Relaxed structures from a DFT study of Al substituting for Ni at the Σ5 (210)[001] symmetric tilt grain boundary in fluorite NiSi2

They can include metastable forms and reference structures, such as a clean host or a free molecule. Learned potentials proposed many of the starting structures, and made any amorphous part.

A periodic cell (AlNi83Si168), relaxed in r2SCAN with the first 42 atoms held:
252
Lattice="10.7722 0 0 5.3861 12.0437 0 0 0 25.7388" pbc="T T T"
Si 12.147 4.046 0.102
Si 4.014 4.057 0.12
Ni 2.696 5.966 0.09
Si 9.455 10.068 0.102
Si 12.093 10.079 0.12
Ni 10.775 11.988 0.09
Si 9.263 4.115 0.163
Si 6.57 10.136 0.163
Si 6.797 3.93 0.279
Si 14.876 9.952 0.279
Ni 10.621 0.058 0.409
Ni 7.928 6.08 0.409
Si 1.195 1.73 1.262
Si 4.316 1.717 1.298
Si 9.155 1.817 1.287
Si 12.395 7.739 1.298
Si 6.462 7.84 1.287
Si 9.274 7.751 1.262
Ni 6.696 1.787 1.36
Ni 4.003 7.809 1.36
Ni 10.716 3.628 1.915
Ni 8.023 9.65 1.915
Ni 5.268 3.761 1.99
Ni 13.347 9.783 1.99
Si 3.988 5.501 23.761
Si 6.817 5.533 23.784
Si 9.336 5.643 23.813
Si 12.13 5.596 23.805
Si 12.068 11.523 23.761
Si 9.437 11.618 23.805
Si 14.896 11.555 23.784
Si 6.643 11.665 23.813
Ni 5.478 3.757 24.126
Ni 10.667 3.772 24.136
Ni 7.974 9.794 24.136
Ni 13.557 9.779 24.126
Si 9.615 1.795 24.716
Si 6.922 7.817 24.716
Si 6.573 1.77 24.83
Si 3.88 7.792 24.83
Si 2.765 2.062 25.245
Si 10.844 8.084 25.245
Si 12.134 5.445 2.298
Si 3.98 5.64 2.29
Si 9.442 11.466 2.309
Si 12.066 11.666 2.288
Si 6.718 5.474 2.421
Si 9.372 5.474 2.354
Si 6.681 11.497 2.35
Si 14.794 11.501 2.414
Ni 2.699 1.213 3.009
Ni 10.782 7.232 3.007
Ni 8.152 1.225 3.22
Ni 5.453 7.242 3.215
Si 6.716 3.001 3.596
Si 12.106 3.009 3.649
Si 9.427 9.04 3.625
Si 14.795 9.021 3.591
Si 4.002 3.037 3.688
Si 9.453 3.022 3.739
Si 6.749 9.049 3.714
Si 12.086 9.055 3.688
Ni 2.638 4.87 4.139
Ni 10.74 10.896 4.144
Ni 8.102 4.846 4.192
Ni 5.406 10.876 4.18
Si 1.382 0.598 4.829
Si 4.027 0.619 4.821
Si 9.462 6.616 4.825
Si 12.094 6.636 4.83
Si 6.725 0.593 4.87
Si 9.467 0.592 4.899
Si 4.021 6.6 4.857
Si 6.767 6.604 4.889
Ni 8.144 8.42 5.448
Ni 5.376 2.397 5.475
Ni 10.834 2.39 5.517
Ni 13.457 8.409 5.478
Si 4.013 4.22 5.972
Si 6.739 4.198 5.992
Si 9.438 4.208 6.008
Si 12.147 4.23 6.008
Si 6.766 10.239 5.978
Si 9.46 10.246 5.991
Si 14.808 10.235 5.966
Si 12.118 10.253 5.977
Ni 5.367 5.962 6.639
Ni 8.108 12.021 6.621
Ni 10.776 6.006 6.651
Ni 13.465 12.013 6.661
Si 6.71 7.797 7.168
Si 9.445 7.821 7.224
Si 1.381 1.759 7.283
Si 4.077 1.765 7.279
Si 6.739 1.773 7.263
Si 9.44 1.753 7.264
Si 4.041 7.78 7.262
Si 12.145 7.794 7.286
Ni 5.406 9.644 7.71
Ni 2.728 3.584 7.778
Ni 8.091 3.59 7.767
Ni 10.812 9.637 7.765
Si 9.396 5.395 8.417
Si 12.118 5.352 8.417
Si 6.775 11.425 8.407
Si 9.466 11.428 8.408
Si 4.091 5.342 8.489
Si 6.703 5.373 8.47
Si 12.18 11.379 8.498
Si 14.802 11.368 8.453
Ni 8.011 7.222 8.923
Ni 5.439 1.131 9.076
Ni 10.782 1.089 9.06
Ni 13.49 7.107 9.082
Si 9.412 9.005 9.521
Si 6.741 9.073 9.512
Si 9.447 2.914 9.556
Si 1.34 2.958 9.577
Si 4.086 2.989 9.64
Si 6.771 2.965 9.643
Si 4.09 8.967 9.558
Si 12.107 8.984 9.636
Ni 10.759 4.732 10.234
Ni 8.151 10.841 10.208
Ni 13.532 10.7 10.27
Ni 5.443 4.812 10.382
Si 9.3 6.527 10.689
Si 12.01 6.567 10.738
Si 4.138 0.535 10.893
Al 5.556 7.358 10.857
Si 9.54 0.349 10.97
Si 6.739 0.375 10.952
Si 1.295 0.5 10.958
Ni 10.627 8.255 11.249
Ni 8.169 2.205 11.28
Ni 2.651 2.29 11.267
Si 3.525 5.842 11.261
Si 7.242 5.598 11.644
Si 9.197 4.232 11.831
Si 6.804 10.135 11.857
Si 12.427 4.376 11.953
Si 9.579 10.238 11.954
Si 13.488 9.804 12.325
Si 5.285 3.85 12.442
Si 4.035 7.817 12.893
Si 4.06 1.872 13.021
Si 6.7 1.921 12.987
Si 9.607 1.901 13.027
Si 6.915 7.813 12.957
Si 12.097 7.886 13
Ni 10.786 12.027 12.97
Si 1.293 2.103 13.124
Ni 5.567 11.959 13.149
Si 9.373 8.056 13.181
Ni 13.472 6.09 13.489
Ni 8.204 5.951 13.718
Si 11.866 10.254 14.118
Si 14.981 10.284 14.099
Ni 12.116 4.148 14.227
Si 6.844 4.232 14.24
Si 9.726 4.176 14.18
Si 6.915 10.224 14.209
Ni 9.399 10.204 14.213
Si 3.793 4.232 14.276
Ni 5.469 8.393 14.728
Ni 8.146 2.357 14.781
Ni 2.813 2.199 14.874
Ni 10.879 8.293 14.898
Si 4.099 0.318 15.168
Si 6.72 0.529 15.167
Si 9.488 0.512 15.192
Si 1.342 0.509 15.263
Si 12.126 6.413 15.318
Si 4.07 6.598 15.29
Si 6.745 6.574 15.373
Si 9.5 6.57 15.456
Ni 13.47 10.805 15.864
Ni 5.375 4.772 15.975
Ni 8.002 10.807 16.111
Ni 10.736 4.758 16.152
Si 1.378 2.98 16.489
Si 6.755 2.971 16.544
Si 4.048 9 16.48
Si 9.426 9.037 16.495
Si 4.059 2.952 16.592
Si 9.399 2.979 16.613
Si 6.725 8.986 16.597
Si 12.173 8.995 16.572
Ni 5.429 1.121 17.005
Ni 10.743 1.145 17.047
Ni 13.516 7.173 17.096
Ni 8.065 7.196 17.17
Si 12.149 11.409 17.69
Si 14.774 11.427 17.698
Si 4.041 5.386 17.754
Si 6.717 5.406 17.756
Si 9.39 5.41 17.807
Si 12.156 5.414 17.788
Si 6.694 11.447 17.783
Si 9.432 11.443 17.754
Ni 5.327 9.629 18.344
Ni 2.706 3.599 18.386
Ni 8.028 3.605 18.395
Ni 10.79 9.644 18.357
Si 1.328 1.804 18.865
Si 4.067 1.772 18.869
Si 6.705 1.767 18.876
Si 9.409 1.786 18.877
Si 4.023 7.811 18.915
Si 6.7 7.834 18.924
Si 12.136 7.82 18.894
Si 9.433 7.854 18.918
Ni 2.695 0.039 19.548
Ni 8.061 0.002 19.507
Ni 5.369 6.031 19.536
Ni 10.783 6.062 19.554
Si 9.418 4.269 20.135
Si 6.718 10.291 20.111
Si 14.784 10.265 20.128
Si 4.024 4.229 20.182
Si 6.708 4.243 20.156
Si 12.119 4.246 20.166
Si 9.428 10.278 20.154
Si 12.102 10.259 20.17
Ni 10.745 2.429 20.631
Ni 5.378 2.396 20.652
Ni 13.453 8.437 20.672
Ni 8.055 8.473 20.657
Si 6.735 0.626 21.312
Si 9.396 0.647 21.298
Si 1.352 0.689 21.341
Si 4.029 6.655 21.324
Si 6.716 6.676 21.314
Si 9.427 6.714 21.344
Si 4.002 0.663 21.375
Si 12.091 6.688 21.382
Ni 8.077 4.916 21.91
Ni 5.377 10.937 21.888
Ni 2.677 4.891 21.959
Ni 10.756 10.918 21.951
Si 6.745 3.047 22.433
Si 9.399 3.086 22.414
Si 6.7 9.119 22.422
Si 14.826 9.076 22.437
Si 4.044 3.039 22.517
Si 12.077 3.075 22.514
Si 9.387 9.108 22.523
Si 12.12 9.07 22.522
Ni 2.654 1.306 23.14
Ni 8.072 1.263 23.112
Ni 5.377 7.287 23.115
Ni 10.733 7.33 23.137

A periodic cell (AlNi83Si168), relaxed in r2SCAN with the first 42 atoms held:
252
Lattice="10.7722 0 0 5.3861 12.0437 0 0 0 25.7388" pbc="T T T"
Si 12.147 4.046 0.102
Si 4.014 4.057 0.12
Ni 2.696 5.966 0.09
Si 9.455 10.068 0.102
Si 12.093 10.079 0.12
Ni 10.775 11.988 0.09
Si 9.263 4.115 0.163
Si 6.57 10.136 0.163
Si 6.797 3.93 0.279
Si 14.876 9.952 0.279
Ni 10.621 0.058 0.409
Ni 7.928 6.08 0.409
Si 1.195 1.73 1.262
Si 4.316 1.717 1.298
Si 9.155 1.817 1.287
Si 12.395 7.739 1.298
Si 6.462 7.84 1.287
Si 9.274 7.751 1.262
Ni 6.696 1.787 1.36
Ni 4.003 7.809 1.36
Ni 10.716 3.628 1.915
Ni 8.023 9.65 1.915
Ni 5.268 3.761 1.99
Ni 13.347 9.783 1.99
Si 3.988 5.501 23.761
Si 6.817 5.533 23.784
Si 9.336 5.643 23.813
Si 12.13 5.596 23.805
Si 12.068 11.523 23.761
Si 9.437 11.618 23.805
Si 14.896 11.555 23.784
Si 6.643 11.665 23.813
Ni 5.478 3.757 24.126
Ni 10.667 3.772 24.136
Ni 7.974 9.794 24.136
Ni 13.557 9.779 24.126
Si 9.615 1.795 24.716
Si 6.922 7.817 24.716
Si 6.573 1.77 24.83
Si 3.88 7.792 24.83
Si 2.765 2.062 25.245
Si 10.844 8.084 25.245
Si 12.135 5.447 2.297
Si 3.983 5.643 2.283
Si 9.443 11.466 2.303
Si 12.062 11.662 2.287
Si 6.717 5.475 2.42
Si 9.37 5.473 2.357
Si 6.678 11.494 2.354
Si 14.798 11.495 2.42
Ni 2.696 1.209 3.011
Ni 10.777 7.233 3.009
Ni 8.149 1.218 3.215
Ni 5.457 7.242 3.216
Si 6.714 2.994 3.594
Si 12.111 3.013 3.641
Si 9.419 9.033 3.64
Si 14.792 9.017 3.595
Si 4.003 3.031 3.684
Si 9.445 3.019 3.73
Si 6.756 9.042 3.729
Si 12.085 9.051 3.689
Ni 2.652 4.876 4.125
Ni 10.732 10.889 4.138
Ni 8.097 4.844 4.193
Ni 5.408 10.862 4.191
Si 1.377 0.589 4.83
Si 4.019 0.604 4.822
Si 9.458 6.614 4.83
Si 12.099 6.634 4.825
Si 6.726 0.579 4.864
Si 9.463 0.578 4.892
Si 4.027 6.609 4.864
Si 6.768 6.606 4.897
Ni 5.372 2.38 5.476
Ni 10.827 2.384 5.492
Ni 8.14 8.41 5.488
Ni 13.451 8.409 5.486
Si 4.023 4.23 5.959
Si 6.73 4.192 5.984
Si 9.448 4.207 6.002
Si 12.141 4.234 5.977
Si 6.753 10.223 6.004
Si 9.453 10.248 5.995
Si 12.102 10.246 5.98
Si 14.822 10.211 5.987
Ni 10.787 6 6.633
Ni 8.092 12.009 6.632
Ni 5.38 5.976 6.66
Ni 13.47 11.991 6.655
Si 9.431 1.744 7.235
Si 6.743 7.775 7.231
Si 4.059 1.748 7.262
Si 1.368 1.75 7.254
Si 6.744 1.754 7.258
Si 4.035 7.783 7.276
Si 9.456 7.798 7.257
Si 12.131 7.798 7.289
Ni 2.705 3.612 7.732
Ni 8.091 3.59 7.747
Ni 5.409 9.594 7.753
Ni 10.785 9.632 7.767
Si 9.423 5.398 8.412
Si 12.111 5.391 8.435
Si 6.755 11.398 8.438
Si 9.425 11.41 8.439
Si 4.073 5.375 8.482
Si 6.739 5.367 8.453
Si 14.808 11.338 8.455
Si 12.175 11.357 8.486
Ni 10.753 1.092 9.026
Ni 8.081 7.181 9.014
Ni 5.444 1.096 9.071
Ni 13.471 7.146 9.083
Si 9.421 2.933 9.532
Si 4.188 3.017 9.459
Si 12.003 3.011 9.462
Si 6.792 2.955 9.627
Si 4.085 8.952 9.638
Si 6.758 8.997 9.552
Si 9.407 9.035 9.562
Si 12.101 8.996 9.64
Ni 10.707 4.789 10.233
Ni 5.455 4.75 10.266
Ni 13.513 10.716 10.264
Ni 8.083 10.849 10.284
Si 6.778 0.407 10.937
Si 9.496 0.382 10.934
Si 6.822 6.439 10.924
Si 4.026 6.461 10.94
Si 9.3 6.533 10.918
Si 12.149 6.564 10.889
Si 4.252 0.443 10.97
Si 1.205 0.537 11.002
Ni 8.175 2.255 11.275
Al 2.744 2.552 11.303
Ni 5.496 8.283 11.273
Ni 10.655 8.294 11.259
Si 9.184 4.251 11.867
Si 6.535 10.254 11.873
Si 9.562 10.251 12.002
Si 12.032 4.387 12.092
Si 5.311 3.928 12.37
Si 13.382 9.964 12.371
Si 6.757 1.953 13.011
Ni 13.442 6.104 13.028
Si 6.886 7.928 13.046
Si 4.017 7.993 12.978
Si 12.124 7.993 12.994
Ni 10.901 12.012 13.045
Si 4.248 1.851 13.08
Si 9.542 1.876 13.055
Si 1.151 2.086 13.194
Si 9.371 8.09 13.17
Ni 8.227 5.972 13.339
Ni 5.517 11.928 13.369
Si 6.884 4.275 14.142
Si 9.727 4.182 14.165
Si 3.777 4.301 14.174
Si 7.029 10.195 14.175
Si 11.892 10.262 14.226
Si 14.926 10.275 14.157
Ni 12.182 4.228 14.316
Ni 9.476 10.233 14.263
Ni 2.824 2.223 14.793
Ni 8.137 2.384 14.822
Ni 5.441 8.399 14.802
Ni 10.89 8.257 14.885
Si 4.096 0.34 15.217
Si 6.739 0.543 15.217
Si 12.176 6.399 15.208
Si 4.021 6.585 15.187
Si 6.783 6.557 15.246
Si 1.367 0.521 15.314
Si 9.477 0.524 15.258
Si 9.442 6.543 15.319
Ni 5.381 4.798 15.898
Ni 13.466 10.804 15.925
Ni 10.698 4.786 16.123
Ni 8.014 10.798 16.12
Si 1.375 3.002 16.459
Si 4.069 2.966 16.533
Si 6.738 3.003 16.537
Si 4.057 9.014 16.54
Si 9.446 9.024 16.491
Si 9.406 2.988 16.629
Si 6.708 9.006 16.621
Si 12.152 8.988 16.591
Ni 5.422 1.14 17.029
Ni 13.513 7.162 17.038
Ni 10.764 1.165 17.084
Ni 8.057 7.186 17.086
Si 4.061 5.396 17.711
Si 6.698 5.416 17.715
Si 12.134 11.421 17.721
Si 14.79 11.439 17.726
Si 9.386 5.428 17.792
Si 12.135 5.423 17.761
Si 6.7 11.447 17.792
Si 9.438 11.445 17.769
Ni 2.713 3.61 18.34
Ni 8.019 3.625 18.39
Ni 5.335 9.646 18.391
Ni 10.786 9.643 18.373
Si 1.343 1.821 18.879
Si 4.06 1.789 18.865
Si 6.703 1.786 18.882
Si 9.408 1.808 18.889
Si 4.019 7.806 18.888
Si 6.711 7.826 18.893
Si 9.419 7.843 18.88
Si 12.139 7.81 18.875
Ni 8.063 0.02 19.517
Ni 5.371 6.036 19.52
Ni 2.699 0.046 19.553
Ni 10.777 6.067 19.55
Si 9.412 4.279 20.13
Si 12.124 4.254 20.142
Si 6.724 10.299 20.131
Si 14.784 10.278 20.148
Si 4.022 4.238 20.156
Si 6.706 4.254 20.153
Si 9.427 10.278 20.159
Si 12.104 10.266 20.172
Ni 10.75 2.446 20.635
Ni 8.057 8.462 20.638
Ni 5.373 2.411 20.653
Ni 13.455 8.434 20.654
Si 6.728 0.637 21.315
Si 1.35 0.695 21.34
Si 9.403 0.656 21.304
Si 4.035 6.657 21.315
Si 6.71 6.674 21.306
Si 9.431 6.713 21.342
Si 4.008 0.67 21.377
Si 12.087 6.691 21.376
Ni 2.678 4.895 21.945
Ni 8.075 4.921 21.911
Ni 5.38 10.944 21.906
Ni 10.758 10.919 21.954
Si 6.744 3.053 22.431
Si 9.398 3.093 22.415
Si 6.703 9.114 22.415
Si 14.824 9.075 22.432
Si 4.041 3.046 22.514
Si 12.08 3.083 22.512
Si 9.387 9.103 22.515
Si 12.122 9.068 22.516
Ni 2.654 1.308 23.139
Ni 8.071 1.267 23.113
Ni 5.377 7.288 23.114
Ni 10.734 7.33 23.139

A periodic cell (AlNi83Si168), relaxed in r2SCAN with the first 42 atoms held:
252
Lattice="10.7722 0 0 5.3861 12.0437 0 0 0 25.7388" pbc="T T T"
Si 12.147 4.046 0.102
Si 4.014 4.057 0.12
Ni 2.696 5.966 0.09
Si 9.455 10.068 0.102
Si 12.093 10.079 0.12
Ni 10.775 11.988 0.09
Si 9.263 4.115 0.163
Si 6.57 10.136 0.163
Si 6.797 3.93 0.279
Si 14.876 9.952 0.279
Ni 10.621 0.058 0.409
Ni 7.928 6.08 0.409
Si 1.195 1.73 1.262
Si 4.316 1.717 1.298
Si 9.155 1.817 1.287
Si 12.395 7.739 1.298
Si 6.462 7.84 1.287
Si 9.274 7.751 1.262
Ni 6.696 1.787 1.36
Ni 4.003 7.809 1.36
Ni 10.716 3.628 1.915
Ni 8.023 9.65 1.915
Ni 5.268 3.761 1.99
Ni 13.347 9.783 1.99
Si 3.988 5.501 23.761
Si 6.817 5.533 23.784
Si 9.336 5.643 23.813
Si 12.13 5.596 23.805
Si 12.068 11.523 23.761
Si 9.437 11.618 23.805
Si 14.896 11.555 23.784
Si 6.643 11.665 23.813
Ni 5.478 3.757 24.126
Ni 10.667 3.772 24.136
Ni 7.974 9.794 24.136
Ni 13.557 9.779 24.126
Si 9.615 1.795 24.716
Si 6.922 7.817 24.716
Si 6.573 1.77 24.83
Si 3.88 7.792 24.83
Si 2.765 2.062 25.245
Si 10.844 8.084 25.245
Si 12.137 5.443 2.302
Si 3.981 5.639 2.285
Si 9.445 11.465 2.299
Si 12.06 11.66 2.284
Si 6.719 5.472 2.419
Si 9.37 5.47 2.355
Si 6.674 11.489 2.361
Si 14.801 11.489 2.425
Ni 2.697 1.203 3.008
Ni 10.777 7.228 3.01
Ni 8.151 1.211 3.214
Ni 5.456 7.235 3.217
Si 6.714 2.986 3.59
Si 12.111 3.004 3.639
Si 9.415 9.023 3.644
Si 14.79 9.008 3.594
Si 4.004 3.022 3.684
Si 9.449 3.011 3.727
Si 6.757 9.031 3.734
Si 12.086 9.044 3.686
Ni 2.653 4.862 4.137
Ni 10.731 10.881 4.133
Ni 8.099 4.834 4.191
Ni 5.406 10.847 4.208
Si 1.38 0.576 4.827
Si 4.017 0.594 4.822
Si 9.46 6.6 4.829
Si 12.097 6.621 4.825
Si 6.724 0.568 4.861
Si 9.459 0.567 4.893
Si 4.031 6.596 4.869
Si 6.766 6.591 4.896
Ni 5.371 2.366 5.471
Ni 10.831 2.373 5.487
Ni 8.136 8.388 5.498
Ni 13.451 8.395 5.478
Si 4.027 4.205 5.97
Si 6.732 4.172 5.976
Si 9.447 4.189 5.996
Si 12.145 4.213 5.989
Si 6.752 10.2 6.019
Si 9.45 10.232 5.986
Si 12.095 10.225 5.974
Si 14.821 10.185 6.006
Ni 10.787 5.98 6.635
Ni 8.094 11.995 6.627
Ni 5.383 5.952 6.659
Ni 13.459 11.968 6.654
Si 1.378 1.741 7.246
Si 9.434 1.716 7.221
Si 4.056 1.746 7.273
Si 6.724 1.729 7.26
Si 6.748 7.736 7.251
Si 4.037 7.758 7.27
Si 9.444 7.76 7.268
Si 12.135 7.777 7.279
Ni 8.089 3.547 7.731
Ni 2.717 3.583 7.749
Ni 5.413 9.556 7.787
Ni 10.775 9.605 7.758
Si 6.727 5.3 8.444
Si 9.433 5.337 8.406
Si 12.135 5.356 8.415
Si 14.813 11.323 8.441
Si 6.753 11.361 8.416
Si 9.417 11.377 8.431
Si 4.071 5.33 8.48
Si 12.145 11.349 8.474
Ni 10.778 1.082 8.997
Ni 8.077 7.09 9.038
Ni 5.393 1.093 9.065
Ni 13.483 7.121 9.067
Si 1.345 2.938 9.522
Si 9.441 2.895 9.501
Si 9.396 8.973 9.544
Si 6.759 2.915 9.614
Si 4.039 2.952 9.619
Si 6.749 8.905 9.59
Si 12.114 8.973 9.611
Si 4.088 8.917 9.679
Ni 5.422 4.701 10.246
Ni 10.778 4.712 10.183
Ni 13.502 10.711 10.224
Ni 8.068 10.755 10.231
Si 12.127 6.52 10.848
Si 6.724 0.4 10.912
Si 9.513 0.364 10.898
Si 1.253 0.475 10.882
Si 4.089 0.499 10.88
Si 4.017 6.422 10.92
Si 6.829 6.37 10.926
Si 9.376 6.473 10.9
Ni 2.601 2.235 11.229
Ni 8.172 2.207 11.225
Ni 10.674 8.295 11.235
Ni 5.497 8.247 11.373
Si 9.301 4.13 11.801
Si 12.22 4.197 11.927
Si 6.467 10.28 11.853
Si 9.556 10.289 11.971
Si 13.244 9.999 12.313
Si 5.308 3.938 12.35
Ni 5.421 0.078 12.949
Ni 13.359 6.014 12.854
Si 3.825 7.966 12.913
Si 9.541 1.919 13.016
Si 4.061 1.956 12.97
Si 6.733 1.972 12.954
Si 7.084 7.786 12.975
Si 12.093 7.967 12.979
Si 1.341 2.074 13.145
Ni 8.363 5.793 13.132
Si 9.409 8.119 13.135
Ni 0.142 0.054 13.229
Si 7.264 10.34 14.047
Si 14.808 10.475 14.024
Si 9.755 4.15 14.142
Si 3.752 4.312 14.124
Si 6.897 4.262 14.089
Ni 12.14 4.203 14.209
Ni 9.536 10.311 14.236
Si 11.851 10.333 14.205
Al 5.486 8.585 14.681
Ni 8.136 2.406 14.793
Ni 2.837 2.279 14.86
Ni 10.881 8.277 14.86
Si 12.156 6.381 15.148
Si 6.924 6.5 15.116
Si 3.917 6.589 15.11
Si 4.141 0.432 15.171
Si 6.697 0.621 15.188
Si 1.377 0.553 15.288
Si 9.471 0.577 15.255
Si 9.466 6.537 15.261
Ni 5.384 4.872 15.836
Ni 13.397 10.89 15.898
Ni 10.719 4.791 16.092
Ni 8.083 10.882 16.108
Si 1.382 3.026 16.468
Si 6.744 3.064 16.51
Si 9.466 9.064 16.479
Si 4.08 3.045 16.558
Si 9.407 3.009 16.609
Si 12.127 9.035 16.574
Si 14.743 9.098 16.581
Si 6.801 9.087 16.674
Ni 5.431 1.224 17.038
Ni 8.079 7.19 17.036
Ni 13.474 7.181 17.012
Ni 10.766 1.188 17.069
Si 4.062 5.438 17.683
Si 6.696 5.447 17.695
Si 12.117 11.478 17.721
Si 14.775 11.474 17.707
Si 9.407 5.446 17.772
Si 12.122 5.448 17.757
Si 6.717 11.485 17.774
Si 9.464 11.51 17.771
Ni 2.71 3.655 18.356
Ni 8.03 3.653 18.373
Ni 5.338 9.686 18.393
Ni 10.783 9.681 18.37
Si 1.348 1.848 18.867
Si 4.056 1.831 18.869
Si 6.718 1.821 18.886
Si 9.406 1.828 18.878
Si 4.015 7.827 18.864
Si 6.713 7.836 18.868
Si 12.131 7.837 18.865
Si 9.418 7.864 18.86
Ni 8.065 0.037 19.516
Ni 5.366 6.052 19.508
Ni 10.772 6.091 19.549
Ni 2.702 0.071 19.551
Si 6.708 4.274 20.136
Si 9.414 4.298 20.123
Si 12.12 4.28 20.147
Si 6.724 10.324 20.131
Si 4.023 4.26 20.163
Si 9.422 10.296 20.155
Si 12.107 10.28 20.169
Si 14.789 10.297 20.153
Ni 10.751 2.46 20.624
Ni 13.459 8.444 20.644
Ni 8.051 8.473 20.623
Ni 5.377 2.431 20.651
Si 6.726 0.649 21.312
Si 1.349 0.707 21.338
Si 9.407 0.668 21.302
Si 4.036 6.666 21.308
Si 6.707 6.684 21.297
Si 9.426 6.725 21.339
Si 4.013 0.684 21.374
Si 12.088 6.702 21.371
Ni 8.071 4.928 21.904
Ni 5.383 10.956 21.914
Ni 2.677 4.905 21.951
Ni 10.758 10.927 21.953
Si 6.747 3.062 22.431
Si 9.397 3.1 22.41
Si 6.703 9.121 22.41
Si 14.827 9.082 22.429
Si 4.041 3.055 22.513
Si 12.081 3.089 22.51
Si 9.386 9.108 22.507
Si 12.122 9.074 22.511
Ni 2.656 1.311 23.137
Ni 8.071 1.27 23.111
Ni 5.377 7.29 23.111
Ni 10.735 7.332 23.137
